Relaxed structures from a DFT study of an O vacancy in a stack of monoclinic HfO2(010) between Pt(111) electrodes

They can include metastable forms and reference structures, such as a clean host or a free molecule. Learned potentials proposed many of the starting structures, and made any amorphous part.

A periodic cell (Hf56O111Pt80), relaxed in r2SCAN:
247
Lattice="10.9768 0 0 3.1423 9.7328 0 -0.1696 0.1661 30.4492" pbc="T T T"
Pt 6.261 4.589 -0.003
Pt 11.884 4.754 -0.002
Pt 6.685 9.648 0.023
Pt 9.372 9.612 0.046
Pt 7.59 2.186 0.085
Pt 10.331 2.306 0.055
Pt 9.091 4.787 0.073
Pt 5.184 7.136 0.119
Pt 10.601 7.236 0.053
Pt 12.033 9.567 0.086
Pt 3.829 9.659 0.119
Pt 2.387 7.171 0.198
Pt 2.216 3.928 2.23
Pt 4.962 3.892 2.239
Pt 0.761 1.523 2.319
Pt 3.501 1.49 2.26
Pt 7.72 3.892 2.334
Pt 10.459 3.929 2.347
Pt 3.741 6.319 2.326
Pt 6.485 6.332 2.302
Pt 5.191 8.817 2.333
Pt 6.202 1.465 2.375
Pt 9.213 6.35 2.374
Pt 11.951 6.37 2.409
Pt 7.936 8.775 2.385
Pt 8.985 1.475 2.451
Pt 10.671 8.801 2.463
Pt 13.426 8.794 2.459
Pt 3.599 3.065 4.505
Pt 2.135 0.637 4.629
Pt 4.87 0.626 4.645
Pt 6.359 3.055 4.58
Pt 11.837 3.069 4.601
Pt 2.366 5.505 4.597
Pt 5.093 5.501 4.555
Pt 7.839 5.514 4.59
Pt 6.553 7.944 4.621
Pt 10.38 0.638 4.736
Pt 9.109 3.076 4.685
Pt 10.587 5.512 4.674
Pt 3.829 7.942 4.694
Pt 12.087 7.948 4.729
Pt 9.322 7.95 4.67
Pt 7.641 0.651 4.755
Pt 4.979 2.213 6.818
Pt 3.724 4.685 6.791
Pt 6.511 4.67 6.787
Pt 2.252 2.213 6.861
Pt 9.227 4.652 6.945
Pt 11.949 4.675 6.889
Pt 5.223 7.131 6.891
Pt 8.011 7.076 6.894
Pt 10.493 2.215 7.019
Pt 7.793 2.253 6.994
Pt 2.508 7.128 7.04
Pt 10.716 7.119 6.963
Pt 3.941 9.532 7.01
Pt 6.671 9.47 6.981
Pt 9.4 9.528 6.995
Pt 12.175 9.53 7.086
Pt 2.408 3.858 9.042
Pt 5.135 3.858 8.987
Pt 6.406 1.468 9.135
Pt 6.574 6.242 9.083
Pt 0.877 1.294 9.233
Pt 3.67 1.331 9.202
Pt 7.932 3.943 9.326
Pt 10.623 3.864 9.348
Pt 3.875 6.342 9.258
Pt 12.121 6.306 9.274
Pt 7.952 8.557 9.318
Pt 10.82 8.74 9.289
Pt 9.434 6.259 9.434
Pt 9.124 1.423 9.605
Pt 5.282 8.688 9.611
Pt 13.557 8.705 9.598
O 6.339 1.8 11.107
O 2.39 3.832 11.065
O 4.373 6.018 11.238
O 1.133 1.414 11.281
O 7.618 4.392 11.412
O 7.85 7.881 11.367
O 10.306 8.821 11.387
Hf 11.5 3.222 11.703
Hf 6.368 6.113 11.776
Hf 5.427 0.189 11.887
Hf 12.316 8.797 11.919
Hf 7.946 2.531 12.19
Hf 9.582 6.918 12.171
Hf 4.938 9.511 12.265
Hf 3.503 4.649 12.481
O 11.656 7.11 12.73
O 9.986 2.432 12.815
O 6.836 9.785 12.946
O 5.506 4.722 13.017
O 3.045 8.989 13.149
O 8.531 0.435 13.336
O 5.399 7.691 13.334
O 6.183 1.572 13.423
O 1.449 4.07 13.38
O 10.052 5.351 13.431
O 7.766 6.458 13.379
O 3.816 2.962 13.599
O 9.205 8.592 13.573
O 1.421 1.174 13.793
O 2.985 6.056 13.778
O 7.765 3.473 13.947
Hf 10.377 1.07 14.373
Hf 11.918 5.831 14.399
Hf 7.228 8.268 14.424
Hf 5.689 3.353 14.519
Hf 6.978 0.282 14.893
Hf 2.272 2.676 14.919
Hf 8.539 5.102 14.899
Hf 3.818 7.551 14.854
O 12.723 7.468 15.421
O 11.14 2.585 15.499
O 8.065 9.815 15.532
O 6.488 4.965 15.578
O 8.857 0.829 15.878
O 10.434 5.681 15.93
O 5.714 8.115 15.887
O 3.363 9.344 15.931
O 4.181 3.234 16.039
O 1.806 4.483 15.991
O 8.076 6.931 15.978
O 6.509 1.991 16.06
O 10.405 8.601 16.339
O 2.563 1.317 16.402
O 4.113 6.218 16.367
O 8.839 3.793 16.457
Hf 10.874 3.891 17.047
Hf 6.163 6.315 17.037
Hf 12.439 8.752 16.989
Hf 4.6 1.417 17.07
Hf 8.058 2.227 17.504
Hf 3.339 4.643 17.483
Hf 9.617 7.078 17.47
Hf 4.897 9.5 17.46
O 10.093 2.325 18.125
O 11.662 7.197 18.085
O 6.936 9.607 18.128
O 5.36 4.798 18.161
O 1.443 4.062 18.508
O 7.712 6.501 18.507
O 3.002 8.932 18.469
O 8.486 0.408 18.565
O 6.133 1.633 18.557
O 3.789 2.841 18.616
O 10.069 5.29 18.6
O 5.348 7.715 18.582
O 1.462 1.098 18.974
O 7.72 3.551 18.998
O 3.013 5.996 18.977
O 9.316 8.413 18.984
Hf 10.402 0.979 19.621
Hf 5.688 3.44 19.646
Hf 11.966 5.873 19.622
Hf 7.272 8.29 19.638
Hf 6.951 0.243 20.068
Hf 2.257 2.647 20.068
Hf 8.53 5.105 20.085
Hf 3.818 7.537 20.056
O 11.212 2.514 20.718
O 6.503 4.971 20.746
O 12.749 7.431 20.707
O 8.067 9.839 20.725
O 8.859 0.808 21.081
O 4.163 3.251 21.11
O 10.433 5.708 21.107
O 5.737 8.112 21.093
O 6.497 2.02 21.245
O 1.794 4.459 21.164
O 8.083 6.896 21.206
O 3.386 9.333 21.171
O 8.873 3.723 21.523
O 4.146 6.191 21.538
O 2.612 1.305 21.563
O 10.397 8.655 21.602
Hf 10.867 3.88 22.198
Hf 6.167 6.337 22.228
Hf 12.447 8.774 22.224
Hf 4.624 1.455 22.253
Hf 3.324 4.643 22.628
Hf 8.047 2.2 22.689
Hf 9.632 7.12 22.68
Hf 4.927 9.51 22.655
O 10.079 2.35 23.321
O 5.324 4.821 23.337
O 11.658 7.234 23.34
O 6.999 9.632 23.351
O 3.78 2.862 23.715
O 1.42 4.062 23.696
O 10.055 5.291 23.704
O 7.726 6.591 23.728
O 5.36 7.715 23.72
O 3.013 8.911 23.67
O 8.482 0.418 23.765
O 6.153 1.613 23.842
O 7.666 3.653 24.01
O 1.496 1.11 24.146
O 2.971 6.002 24.103
O 9.404 8.38 24.335
Hf 10.418 0.981 24.789
Hf 5.664 3.452 24.787
Hf 11.946 5.84 24.779
Hf 7.342 8.361 24.868
Hf 8.497 5.153 25.162
Hf 3.867 7.478 25.184
Hf 2.292 2.679 25.277
Hf 7.035 0.224 25.451
O 6.532 4.97 25.846
O 11.265 2.429 25.952
O 12.843 7.188 26.132
O 8.162 9.823 26.052
O 8.92 0.707 26.209
O 4.193 3.124 26.202
O 10.341 5.68 26.176
O 5.742 8.119 26.181
O 3.408 9.214 26.241
O 8.897 3.551 26.33
O 1.735 4.418 26.364
O 4.229 6.039 26.641
O 8.068 6.886 26.594
O 6.55 2.014 26.726
O 2.593 1.337 26.773
O 10.583 8.525 27.078
Hf 10.688 3.799 27.324
Hf 6.18 6.298 27.407
Hf 4.556 1.527 27.46
Hf 12.66 8.952 27.482
Hf 4.989 9.427 27.742
Hf 2.606 5.632 27.81
Hf 9.777 6.825 27.923
Hf 7.764 3.16 28.004
O 6.33 4.572 28.396
O 8.945 4.955 28.385
O 11.489 5.448 28.373
O 9.705 2.482 28.496
O 6.892 9.633 28.456
O 2.228 7.39 28.622
O 5.062 7.537 28.564
O 3.226 9.865 28.575
Pt 4.726 2.395 30.109
Pt 3.416 4.789 30.189
Pt 1.989 2.474 30.306
Pt 7.759 7.361 30.4

A periodic cell (Hf56O111Pt80), relaxed in HSE06:
247
Lattice="10.9768 0 0 3.1423 9.7328 0 -0.1696 0.1661 30.4492" pbc="T T T"
Pt 6.702 9.659 0.006
Pt 10.35 2.322 0.064
Pt 9.112 4.825 0.081
Pt 5.194 7.162 0.085
Pt 10.592 7.246 0.099
Pt 9.38 9.641 0.053
Pt 3.831 9.672 0.103
Pt 7.597 2.221 0.155
Pt 2.381 7.18 0.213
Pt 12.024 9.586 0.213
Pt 3.458 1.49 2.236
Pt 2.171 3.944 2.198
Pt 4.945 3.899 2.22
Pt 0.747 1.549 2.308
Pt 3.712 6.311 2.323
Pt 6.454 6.333 2.271
Pt 5.151 8.822 2.318
Pt 6.153 1.46 2.372
Pt 7.703 3.9 2.358
Pt 10.435 3.946 2.381
Pt 9.171 6.348 2.379
Pt 11.927 6.371 2.448
Pt 7.89 8.768 2.376
Pt 8.973 1.489 2.5
Pt 10.635 8.799 2.496
Pt 13.414 8.79 2.508
Pt 3.58 3.042 4.466
Pt 5.091 5.462 4.527
Pt 2.109 0.605 4.613
Pt 4.843 0.595 4.626
Pt 6.337 3.012 4.574
Pt 11.834 3.08 4.609
Pt 2.362 5.494 4.625
Pt 7.825 5.489 4.583
Pt 6.528 7.907 4.602
Pt 9.098 3.066 4.71
Pt 10.563 5.521 4.701
Pt 3.805 7.906 4.704
Pt 9.302 7.942 4.661
Pt 7.629 0.636 4.774
Pt 10.376 0.635 4.766
Pt 12.07 7.943 4.771
Pt 2.243 2.198 6.824
Pt 4.98 2.17 6.781
Pt 6.531 4.635 6.754
Pt 3.719 4.658 6.773
Pt 11.947 4.668 6.921
Pt 8.034 7.035 6.866
Pt 5.212 7.088 6.858
Pt 7.801 2.211 7.001
Pt 10.5 2.183 7.031
Pt 9.232 4.612 6.957
Pt 10.727 7.106 6.981
Pt 6.672 9.41 6.956
Pt 3.95 9.497 7.019
Pt 9.401 9.497 7.003
Pt 2.505 7.098 7.087
Pt 12.18 9.495 7.12
Pt 5.144 3.841 8.925
Pt 6.576 6.226 9.033
Pt 3.673 1.32 9.102
Pt 6.407 1.424 9.137
Pt 2.403 3.848 9.055
Pt 0.885 1.271 9.235
Pt 10.63 3.838 9.346
Pt 7.945 3.935 9.321
Pt 3.878 6.32 9.267
Pt 12.132 6.282 9.327
Pt 7.968 8.533 9.31
Pt 10.845 8.718 9.318
Pt 9.444 6.236 9.396
Pt 9.128 1.401 9.597
Pt 5.3 8.666 9.567
Pt 13.581 8.685 9.596
O 6.334 1.789 11.082
O 2.444 3.754 11.053
O 1.141 1.377 11.237
O 4.404 5.987 11.2
O 7.881 7.881 11.309
O 7.596 4.358 11.354
O 10.326 8.809 11.361
Hf 11.536 3.189 11.681
Hf 6.394 6.08 11.73
Hf 5.442 0.176 11.869
Hf 12.333 8.799 11.905
Hf 7.952 2.51 12.168
Hf 9.606 6.922 12.155
Hf 4.941 9.495 12.245
Hf 3.512 4.653 12.461
O 11.655 7.133 12.745
O 9.999 2.431 12.792
O 6.844 9.77 12.91
O 5.512 4.731 13.001
O 3.051 8.999 13.144
O 8.538 0.445 13.315
O 7.775 6.466 13.338
O 5.399 7.705 13.337
O 6.197 1.575 13.404
O 1.462 4.082 13.352
O 10.06 5.376 13.434
O 9.205 8.6 13.541
O 3.829 2.985 13.598
O 1.427 1.192 13.753
O 2.987 6.068 13.755
O 7.768 3.486 13.91
Hf 10.389 1.077 14.356
Hf 11.93 5.835 14.392
Hf 7.232 8.268 14.409
Hf 5.704 3.361 14.505
Hf 3.823 7.549 14.848
Hf 6.982 0.284 14.877
Hf 2.278 2.679 14.905
Hf 8.544 5.104 14.883
O 12.741 7.458 15.429
O 11.159 2.581 15.492
O 8.076 9.812 15.517
O 6.503 4.963 15.571
O 8.862 0.824 15.862
O 10.441 5.677 15.928
O 5.722 8.11 15.883
O 3.372 9.342 15.92
O 6.515 1.987 16.046
O 4.19 3.231 16.034
O 1.813 4.476 15.979
O 8.083 6.927 15.957
O 10.418 8.599 16.32
O 2.578 1.312 16.381
O 8.852 3.787 16.432
O 4.129 6.211 16.354
Hf 10.877 3.893 17.039
Hf 6.167 6.317 17.03
Hf 12.442 8.758 16.981
Hf 4.605 1.419 17.059
Hf 8.064 2.234 17.496
Hf 3.348 4.647 17.476
Hf 9.625 7.085 17.461
Hf 4.904 9.507 17.453
O 10.087 2.339 18.126
O 11.655 7.215 18.091
O 6.933 9.623 18.13
O 5.358 4.809 18.162
O 1.448 4.076 18.502
O 7.718 6.516 18.498
O 3.007 8.946 18.464
O 8.49 0.423 18.559
O 6.139 1.647 18.55
O 3.794 2.853 18.611
O 10.074 5.302 18.595
O 5.353 7.727 18.576
O 1.456 1.113 18.961
O 7.716 3.565 18.985
O 3.008 6.008 18.965
O 9.31 8.429 18.97
Hf 10.405 0.987 19.62
Hf 5.693 3.448 19.644
Hf 11.97 5.882 19.619
Hf 7.277 8.299 19.635
Hf 6.951 0.247 20.066
Hf 2.256 2.653 20.063
Hf 8.529 5.111 20.081
Hf 3.818 7.542 20.052
O 11.219 2.516 20.724
O 6.511 4.975 20.747
O 12.76 7.428 20.716
O 8.076 9.839 20.733
O 8.857 0.807 21.079
O 4.161 3.252 21.108
O 10.432 5.706 21.108
O 5.737 8.115 21.091
O 6.495 2.02 21.247
O 1.794 4.46 21.162
O 8.083 6.897 21.207
O 3.385 9.334 21.167
O 8.875 3.728 21.521
O 4.155 6.194 21.532
O 2.619 1.306 21.555
O 10.405 8.65 21.595
Hf 10.863 3.887 22.2
Hf 6.168 6.346 22.228
Hf 12.443 8.777 22.227
Hf 4.619 1.463 22.256
Hf 3.324 4.656 22.626
Hf 8.046 2.212 22.693
Hf 9.634 7.128 22.689
Hf 4.927 9.521 22.655
O 10.068 2.368 23.327
O 5.318 4.835 23.338
O 11.649 7.247 23.357
O 6.987 9.649 23.364
O 3.777 2.881 23.715
O 1.416 4.08 23.699
O 10.053 5.305 23.718
O 7.729 6.605 23.737
O 5.36 7.728 23.721
O 3.014 8.926 23.671
O 8.482 0.434 23.762
O 6.15 1.632 23.852
O 7.662 3.66 24.027
O 1.481 1.134 24.136
O 2.962 6.013 24.105
O 9.395 8.4 24.337
Hf 10.417 0.995 24.789
Hf 5.659 3.473 24.79
Hf 11.939 5.839 24.792
Hf 7.339 8.372 24.877
Hf 8.49 5.155 25.184
Hf 3.87 7.479 25.188
Hf 2.285 2.688 25.283
Hf 7.026 0.235 25.462
O 6.52 4.991 25.85
O 11.256 2.441 25.966
O 12.849 7.187 26.149
O 8.166 9.826 26.066
O 8.917 0.698 26.203
O 4.193 3.114 26.198
O 10.334 5.675 26.199
O 5.739 8.121 26.189
O 3.407 9.216 26.239
O 8.876 3.57 26.381
O 1.731 4.43 26.377
O 8.065 6.878 26.617
O 4.215 6.05 26.655
O 2.595 1.327 26.751
O 6.549 2.005 26.773
O 10.588 8.522 27.092
Hf 10.679 3.797 27.361
Hf 6.163 6.314 27.422
Hf 4.547 1.531 27.471
Hf 12.663 8.934 27.458
Hf 2.584 5.658 27.828
Hf 4.966 9.452 27.758
Hf 9.767 6.827 27.951
Hf 7.756 3.162 28.056
O 6.34 4.593 28.415
O 8.955 4.955 28.439
O 11.474 5.453 28.396
O 9.687 2.487 28.54
O 6.869 9.654 28.467
O 5.027 7.558 28.556
O 3.189 9.85 28.589
O 13.144 7.403 28.658
Pt 4.733 2.415 30.149
Pt 2.001 2.483 30.216
Pt 3.426 4.808 30.201
Pt 6.096 4.788 30.433
Pt 11.751 4.921 30.422
Pt 7.76 7.379 30.383
